Crystal record: Ba2Bi2Se7 (Imma)

This crystal was built from Ba2Bi2O7 (Imma; itself a constructed crystal) by replacing O by Se.

How was it computed?
VASP relaxed the cell in r2SCAN, with PBE PAW potentials (Se, Ba_sv_GW, Bi_d), a 520 eV cutoff, Gaussian smearing of 0.1 eV. A copy was also relaxed with PBEsol (VASP) and the machine-learned potential MACE-MPA-0.

Computing times, on virtual CPUs of a shared Intel Xeon server
Method | k-points | One run
r2SCAN (VASP) | 5×5×5 | 13 min on 16 CPUs
PBEsol (VASP) | 5×5×5 | 8.4 min on 16 CPUs
MS-B86bl (VASP) | 5×5×5 | 12 min on 16 CPUs
HSE06 (VASP) | 3×3×3 | 3.5 h on 16 CPUs
MACE-MPA-0 | n/a | under 1 s on 1 CPU
One run is the wall time to compute the 22-atom cell from scratch, at fixed geometry with those k-points, plus any analysis of its bands, orbitals and charges, which differs between methods.

The cell's proportions changed by 44% as it relaxed. A machine-learned potential finds that this structure, once disturbed, distorts and gains at least 35 meV per atom.

What does the calculation predict?
Property | r2SCAN | PBEsol | MACE-MPA-0
Formation energy (eV/atom) | −0.897 | −0.787 | −0.800
Volume per atom (Å³) | 32.56 | 31.49 | 33.25
Bulk modulus (GPa) | n/a | n/a | 40

It has no band gap in r2SCAN.

What is known of its stability?
At 0 K, MACE-MPA-0 finds it unstable, with imaginary vibration at the zone centre (down to 105i cm⁻¹).

Where are the atoms?
The crystal is orthorhombic (Imma). Its primitive cell in fractional coordinates:
a, b, c = 9.766, 9.766, 9.766 Å; α, β, γ = 107.78°, 111.05°, 109.6°
Se 0.5614 0.8114 0.75
Se 0.4386 0.1886 0.25
Se 0.878 0.2648 0.6132
Se 0.122 0.7352 0.3868
Se 0.1516 0.2648 0.8868
Se 0.8484 0.7352 0.1132
Se 0.144 0.7476 0.8494
Se 0.856 0.2524 0.1506
Se 0.3982 0.2946 0.6506
Se 0.6018 0.7054 0.3494
Se 0.856 0.7054 0.6036
Se 0.144 0.2946 0.3964
Se 0.6018 0.2524 0.8964
Se 0.3982 0.7476 0.1036
Ba 0.5 0 0.5
Ba 0 0 0
Ba 0 0.5 0
Ba 0 0 0.5
Bi 0 0.5 0.5
Bi 0.5 0.5 0
Bi 0.5 0 0
Bi 0.5 0.5 0.5